Relaxed point defects in TaCuAu2S4 (P-42m)

Each is one defect in a periodic cell, named by the atoms that it adds and removes. Nearby atoms may have rearranged, and its site needn't be the most stable one. Unless it was free, the lattice is the bulk crystal's, which may come from another functional.

Ta in place of one Au atom (Au11Cu6S24Ta7, charge +1, atomic moments summing to 0.7 μB), loosely relaxed in r2SCAN:
48
Lattice="-5.8715 5.8715 5.604 -5.8715 -5.8715 5.604 11.743 0 5.604" pbc="T T T"
S -1.368 -1.255 1.445
Cu 0.047 -0.043 2.807
Cu 5.741 -0.007 2.804
S -1.304 1.284 4.142
S 1.308 -1.352 4.225
S 4.502 1.335 4.196
Au 0.155 2.902 5.36
Au 8.74 0.018 5.491
Au -2.933 -0.111 5.608
Ta -5.851 -0.005 5.595
Ta -0.014 -0.001 5.609
Ta 5.831 0.006 5.6
Au 2.911 0.023 5.665
Au 0.136 -2.922 5.809
Au -6.045 2.896 5.838
S -4.413 -4.61 6.985
S -7.165 -1.361 6.982
S 7.186 1.315 6.997
S 1.275 1.357 7.017
S -1.481 4.586 6.962
S -1.316 -1.304 7.066
S 4.534 -1.291 7.061
S -4.564 1.286 7.06
Cu -5.912 -0.039 8.396
Cu -0.007 0.043 8.414
Cu 5.878 0.038 8.397
S 4.563 -4.618 9.719
S 1.337 -1.291 9.75
S 7.2 -1.303 9.74
S -10.267 -1.292 9.844
S -4.505 -1.251 9.762
S -7.335 1.261 9.821
S -1.316 1.317 9.816
S 4.592 1.347 9.795
S 1.227 4.545 9.752
Au 5.787 -2.934 11.004
Au 0.052 -2.927 11.161
Ta -8.809 0.006 11.205
Ta -5.84 -0.007 11.208
Ta 0.041 0.006 11.21
Au 2.965 -0.002 11.16
Ta 5.837 5.859 11.205
Au -2.87 0.012 11.321
Au -0.049 2.944 11.26
S 1.37 1.333 12.616
S -1.227 -1.326 12.663
S -4.565 1.249 12.701
Cu 0.122 -0.004 14.006

Au in place of one S atom (Au13Cu6S23Ta6, charge +1), loosely relaxed in r2SCAN:
48
Lattice="-5.8715 5.8715 5.604 -5.8715 -5.8715 5.604 11.743 0 5.604" pbc="T T T"
S -1.32 -1.294 1.375
Cu -0.168 -0.152 2.927
S 1.296 -1.315 4.216
S -1.331 1.302 4.225
S 4.551 1.354 4.165
Ta -5.85 0.043 5.602
Ta 5.865 0.031 5.591
Au 8.787 -0.024 5.56
Au 2.934 0.056 5.606
Au 0.07 2.94 5.58
Au -0.036 -2.934 5.655
Au -2.934 -0.073 5.658
Ta 0.004 0.011 5.653
S -7.148 -1.294 7.029
S 4.554 -1.273 7.024
S -4.533 1.346 7.029
S 7.196 1.332 7.014
S -1.279 4.566 7.024
S -1.305 -1.307 7.09
S 1.327 1.338 7.054
Au -4.378 -4.418 7.227
Cu 0.002 -5.827 8.398
Cu -5.809 0.003 8.405
Cu 0.016 0.034 8.437
Cu 5.873 0.043 8.394
S 4.57 -4.577 9.778
S -4.497 -1.308 9.784
S 1.339 -1.286 9.79
S 7.181 -1.281 9.767
S -7.147 1.297 9.774
S -1.299 1.343 9.802
S 4.567 1.345 9.781
S 1.298 4.58 9.766
Au 5.727 -2.878 11.077
Au -8.708 -0.222 11.059
Ta 5.858 -5.862 11.201
Au 0.029 -2.91 11.205
Ta -5.818 0.013 11.209
Au -2.901 0.015 11.23
Ta 0.028 0.03 11.215
Au 2.962 0.012 11.203
Au 5.888 2.949 11.18
Au -0.01 2.965 11.235
S -1.279 -1.287 12.646
S -4.531 1.335 12.642
S 1.351 1.349 12.631
Cu 0.036 0.05 13.999
S 1.287 -1.278 15.386

Au in place of one S atom (Au13Cu6S23Ta6, charge -1), loosely relaxed in r2SCAN:
48
Lattice="-5.8715 5.8715 5.604 -5.8715 -5.8715 5.604 11.743 0 5.604" pbc="T T T"
S -1.297 -1.227 1.295
Cu 0.247 -0.431 2.82
S -1.311 0.998 4.064
S 4.537 1.261 4.157
S 1.369 -1.573 4.411
Au 0.118 2.823 4.382
Au 8.861 0.003 5.293
Au -5.751 -2.865 5.511
Ta -5.812 -5.625 5.633
Ta 0.014 -0.133 5.634
Ta 5.898 -0.006 5.576
Au -0.224 -3.066 5.727
Au 2.946 0.035 5.735
Au -2.954 -0.041 5.819
S -7.147 -1.11 6.934
S 7.252 1.334 6.918
S -1.212 4.313 6.913
S 1.232 1.304 6.978
S -4.534 1.502 6.987
S -1.352 -1.344 7.136
S 4.61 -1.257 7.081
Au -3.351 5.424 7.092
Au -4.663 -4.056 7.556
Cu 0.004 0.025 8.423
Cu -5.849 0.178 8.372
Cu 5.917 0.16 8.363
Cu -0.103 5.709 8.373
S 4.508 -4.49 9.625
S -4.412 -1.184 9.634
S 4.6 1.513 9.696
S 1.369 -1.26 9.774
S 7.186 -1.15 9.77
S -10.304 -0.984 9.837
S -1.329 1.3 9.817
S 1.292 4.496 9.762
S -7.255 1.177 9.875
Au 5.996 3.16 11.026
Au 0.055 -2.933 11.125
Au 2.97 0.167 11.144
Ta 5.89 0.213 11.15
Ta -5.866 -0.113 11.179
Ta 0.027 0.002 11.211
Au 0.015 2.945 11.273
Au -2.9 0.079 11.42
S -1.248 -1.345 12.635
S 1.312 1.337 12.634
S -4.64 1.207 12.692
Cu -0.007 0.025 14.026

Au in place of one S atom (Au13Cu6S23Ta6, charge -3), relaxed in r2SCAN:
48
Lattice="-5.8715 5.8715 5.604 -5.8715 -5.8715 5.604 11.743 0 5.604" pbc="T T T"
S -1.22 -1.029 1.295
Cu 0.114 -0.227 2.884
S 4.237 1.065 4.129
S -0.874 1.41 4.074
S 1.029 -1.694 4.352
Au -4.821 -3.057 5.056
Au 8.548 0.875 5.375
Ta 5.722 -0.033 5.537
Ta -5.703 0.214 5.477
Au -2.731 1.137 5.502
Ta -5.462 -5.655 5.645
Au 2.888 -1.184 5.638
Ta -0.013 -0.047 5.664
S -6.73 -1.502 6.699
S -1.575 4.553 6.826
Au -0.487 -3.163 6.943
S 6.873 1.515 6.87
S -1.596 -1.127 7.022
S -4.491 1.482 7.004
Au -0.172 2.725 7.002
S 4.689 -1.428 7.102
S 1.449 1.037 7.124
Au -3.997 -4.604 7.605
Cu -5.598 -0.226 8.239
Cu 5.786 0.169 8.333
Cu -0.263 5.691 8.308
Cu -0.166 0.019 8.469
S -6.69 1.451 9.369
S 7.374 -0.892 9.569
S 1.264 4.628 9.707
S 4.637 -4.612 9.797
S -4.842 -1.672 9.834
S 1.055 -1.363 9.835
S 4.487 1.365 9.775
S -1.389 1.395 9.918
Au -3.085 -0.184 10.027
Au -0.628 -2.933 10.867
Au -8.518 1.282 10.905
Au 5.467 3.199 10.95
Ta -6.005 0.023 11.08
Au 0.975 2.863 11.192
Ta -0.168 -0.069 11.262
Au 3.154 -0.11 12.288
S -1.531 -1.325 12.63
S -4.652 1.082 12.638
S 1.263 1.152 12.757
Cu -0.201 -0.312 14.124
S 1.432 -1.264 15.394

Au in place of one S atom (Au13Cu6S23Ta6, charge -2, atomic moments summing to 0.6 μB), relaxed in r2SCAN:
48
Lattice="-5.8715 5.8715 5.604 -5.8715 -5.8715 5.604 11.743 0 5.604" pbc="T T T"
S -1.104 -1.03 1.376
Cu 0.72 -0.676 2.676
S -1.341 1.179 4.106
S 4.458 1.16 4.194
S 1.141 -1.768 4.535
Au 8.857 0.155 4.512
Au -4.603 -3.067 5.201
Ta -5.489 -5.707 5.643
Ta -0.109 -0.141 5.624
Ta 5.882 0 5.609
Au -1.832 -3.278 5.788
Au -2.948 1.18 5.788
Au 2.732 -0.62 5.96
S -6.89 -1.314 6.895
S 7.119 1.411 6.923
Au -2.981 5.413 6.894
S 1.237 1.146 6.979
S -0.908 4.217 6.962
S 1.079 -4.408 7.054
S -1.476 -1.31 7.096
S -4.759 1.684 7.145
S 4.667 -1.309 7.159
Au -4.402 -4.17 7.648
Cu 0.002 -0.093 8.423
Cu -5.754 0.06 8.385
Cu 5.862 0.25 8.405
Cu -0.014 5.781 8.39
S -4.285 -1.087 9.722
Au -5.57 -3.009 9.804
S 1.222 -1.432 9.821
S 7.308 -0.842 9.78
S -7.401 0.862 9.789
S -1.164 1.401 9.802
S 4.401 1.391 9.751
S 1.297 4.482 9.798
S 4.805 -4.312 9.865
Au 5.42 3.255 10.814
Au 2.991 -0.668 11.201
Ta -5.813 -0.052 11.19
Ta 5.886 0.289 11.19
Au -0.482 -2.992 11.329
Ta 0.017 -0.016 11.251
Au -2.946 1 11.29
Au 0.274 2.966 11.613
S -1.403 -1.193 12.646
S 1.43 1.164 12.668
Cu -0.038 0.05 14.072
S 1.356 -1.253 15.324
